Relaxed surfaces of Hf6N5 (C2/m)

Miller indices refer to the conventional cell with roughly a = 5.5 Å, b = 9.5 Å, c = 5.5 Å, beta = 109.7°. A slab's termination, or an adsorbate's site, needn't be the most stable one. Unless it was free, the lattice is the bulk crystal's, which may come from another functional.

A (131) slab (30 Hf and 25 N atoms), relaxed in PBEsol:
55
Lattice="7.1048 0 0 2.8451 8.5491 0 0 0 24.0761" pbc="T T F"
N 5.682 2.87 7.444
N 7.101 7.108 7.444
N 2.873 8.532 7.431
N 2.83 1.433 7.454
N 1.425 4.281 7.512
Hf 4.995 0.716 7.619
Hf 6.466 4.953 7.624
Hf 9.153 6.491 7.644
Hf 5.043 7.938 7.641
Hf 7.761 2.121 7.655
Hf 3.537 3.444 7.651
Hf 2.834 1.432 9.82
N 0.723 2.137 9.788
Hf 5.672 2.872 9.814
N 3.545 3.566 9.793
Hf 1.438 4.275 9.77
N 6.397 4.983 9.768
Hf 4.254 5.696 9.832
N 2.131 6.405 9.795
Hf 7.1 7.101 9.8
N 4.95 7.839 9.78
Hf 2.854 8.541 9.795
N 0 0 12.038
N 2.827 1.432 12.045
Hf 0.696 2.082 12.041
Hf 3.585 3.547 12.029
Hf 6.365 5.002 12.047
N 4.269 5.705 12.022
Hf 9.254 6.467 12.035
N 7.123 7.117 12.032
Hf 5.01 7.842 11.957
Hf 4.94 0.707 12.12
N 5.681 2.844 12.054
Hf 5.695 2.853 14.244
Hf 7.096 0.008 14.282
N 5 0.71 14.296
Hf 2.85 1.448 14.276
N 0.714 2.144 14.281
N 3.553 3.566 14.308
Hf 8.512 4.275 14.306
N 6.405 4.983 14.284
Hf 4.278 5.677 14.262
N 9.227 6.412 14.288
Hf 7.115 7.117 14.256
Hf 4.907 0.611 16.435
Hf 0.797 2.058 16.432
Hf 6.413 5.105 16.425
Hf 2.189 6.429 16.421
Hf 3.484 3.596 16.452
Hf 4.955 7.833 16.457
N 7.077 0.017 16.646
N 2.849 1.441 16.632
N 1.421 4.268 16.564
N 4.268 5.679 16.632
N 7.12 7.116 16.622

A (10-1) slab (30 Hf and 25 N atoms), relaxed in PBEsol:
55
Lattice="6.3541 0 0 0 9.5359 0 0 0 24.1215" pbc="T T F"
N 1.587 1.594 7.453
N 4.78 1.599 7.484
N 4.77 4.768 7.495
N 1.587 7.942 7.453
N 4.78 7.937 7.484
Hf 3.166 0 7.628
Hf 6.315 3.13 7.64
Hf 6.315 6.406 7.64
Hf 0.026 0 7.675
Hf 3.224 3.102 7.658
Hf 3.224 6.434 7.658
N 0.005 0 9.795
Hf 1.599 1.618 9.815
Hf 4.779 1.621 9.837
N 0.007 3.159 9.792
N 3.188 3.191 9.816
Hf 4.767 4.768 9.763
N 3.188 6.344 9.816
N 0.007 6.377 9.792
Hf 1.599 7.918 9.815
Hf 4.779 7.915 9.837
Hf 1.602 4.768 9.856
Hf 0 0 11.971
N 1.593 1.6 12.061
N 4.77 1.575 12.061
Hf 0.021 3.146 12.064
Hf 3.164 3.146 12.058
N 1.593 4.768 12.061
Hf 0.021 6.39 12.064
Hf 3.164 6.39 12.058
N 1.593 7.936 12.061
N 4.77 7.961 12.061
Hf 3.186 0 12.15
N 3.181 0 14.327
Hf 1.586 1.618 14.306
Hf 4.761 1.621 14.284
N 3.179 3.159 14.329
N 6.352 3.191 14.305
Hf 1.583 4.768 14.265
N 6.352 6.344 14.305
N 3.179 6.377 14.329
Hf 1.586 7.918 14.306
Hf 4.761 7.915 14.284
Hf 4.773 4.768 14.358
Hf 3.159 0 16.447
Hf 0.019 0 16.494
Hf 3.225 3.13 16.482
Hf 6.315 3.102 16.464
Hf 3.225 6.406 16.482
Hf 6.315 6.434 16.464
N 4.76 1.599 16.637
N 4.77 4.768 16.626
N 4.76 7.937 16.637
N 1.599 1.594 16.668
N 1.599 7.942 16.668

A (021) slab (18 Hf and 15 N atoms), relaxed in PBEsol:
33
Lattice="5.5176 0 0 0.9098 7.0463 0 0 0 24.897" pbc="T T F"
Hf 2.593 2.395 7.642
N 1.703 0.527 7.79
Hf 1.838 5.602 8.185
N 0.938 3.475 8.305
Hf 5.474 1.447 8.639
N 5.556 6.424 8.92
Hf 4.69 4.379 9.189
N 3.644 2.393 9.512
Hf 2.853 0.304 9.753
N 2.755 5.355 10.091
Hf 1.86 3.372 10.405
Hf 0.902 6.307 11.041
N 5.501 4.314 11.268
Hf 4.535 2.29 11.58
N 3.688 0.242 11.851
Hf 3.644 5.298 12.084
N 2.759 3.226 12.449
Hf 1.874 1.154 12.813
N 1.83 6.211 13.046
Hf 0.982 4.162 13.317
N 5.534 2.138 13.629
Hf 4.616 0.146 13.856
Hf 3.658 3.081 14.492
N 2.763 1.098 14.806
Hf 2.664 6.149 15.144
N 1.873 4.06 15.385
Hf 0.828 2.074 15.708
N 5.479 0.028 15.977
Hf 5.561 5.006 16.258
N 4.58 2.978 16.592
Hf 3.68 0.851 16.712
N 3.815 5.925 17.107
Hf 2.925 4.057 17.255

A (11-1) slab (36 Hf and 30 N atoms), relaxed in PBEsol:
66
Lattice="5.5086 0 0 -1.834 12.1654 0 0 0 27.2201" pbc="T T F"
N 5.275 0.074 7.646
Hf 4.59 1.901 8.282
Hf 0.865 8.049 8.313
Hf 1.853 11.121 8.304
Hf -0.081 4.988 8.353
N 3.649 3.9 8.8
N -0.904 6.925 8.807
N -0.016 9.924 8.817
N 2.779 0.843 8.871
Hf -0.927 11.886 9.333
Hf 1.907 2.784 9.532
Hf 2.751 5.824 9.458
Hf 3.72 8.817 9.535
N -0.007 1.659 10.193
N 0.921 4.702 10.201
N 1.803 7.764 10.217
N 2.779 10.799 10.174
Hf 3.719 0.571 10.928
Hf 4.613 3.586 10.906
Hf 0.043 6.636 10.912
Hf 0.956 9.663 10.902
N 2.739 2.495 11.548
N -0.922 8.6 11.552
Hf 1.782 4.428 12.25
Hf 3.626 10.518 12.24
Hf 0.896 1.418 12.257
Hf 2.74 7.494 12.258
N 0.034 3.312 12.946
N 1.875 9.396 12.946
N 4.616 0.284 12.961
N 0.938 6.369 12.958
Hf 3.658 2.223 13.544
Hf -0.01 8.305 13.543
Hf 4.629 5.257 13.678
Hf 0.961 11.34 13.676
N 1.837 1.112 14.259
N 2.743 4.166 14.274
N 3.681 7.193 14.263
N -0.924 10.25 14.274
Hf 0.992 3.045 14.98
Hf 1.878 6.068 14.963
Hf 2.837 9.134 14.97
Hf -1.786 12.144 14.963
N 0.032 4.962 15.668
N 1.88 11.067 15.672
Hf 2.733 0.826 16.292
Hf 3.662 3.899 16.318
Hf -0.933 6.926 16.308
Hf 0.006 9.977 16.315
N 1.84 2.764 17.046
N 2.816 5.798 17.003
N 3.698 8.86 17.019
N -0.883 11.903 17.027
Hf 0.898 4.745 17.686
Hf 2.712 10.778 17.688
Hf 1.868 7.738 17.762
Hf 0.037 1.676 17.887
N 3.674 0.554 18.349
N 4.634 3.638 18.403
N 0.015 6.637 18.413
N 0.969 9.662 18.42
Hf 2.766 2.441 18.917
Hf 3.754 5.513 18.908
Hf -0.809 8.574 18.868
Hf 0.028 11.662 18.938
N 1.178 1.322 19.574
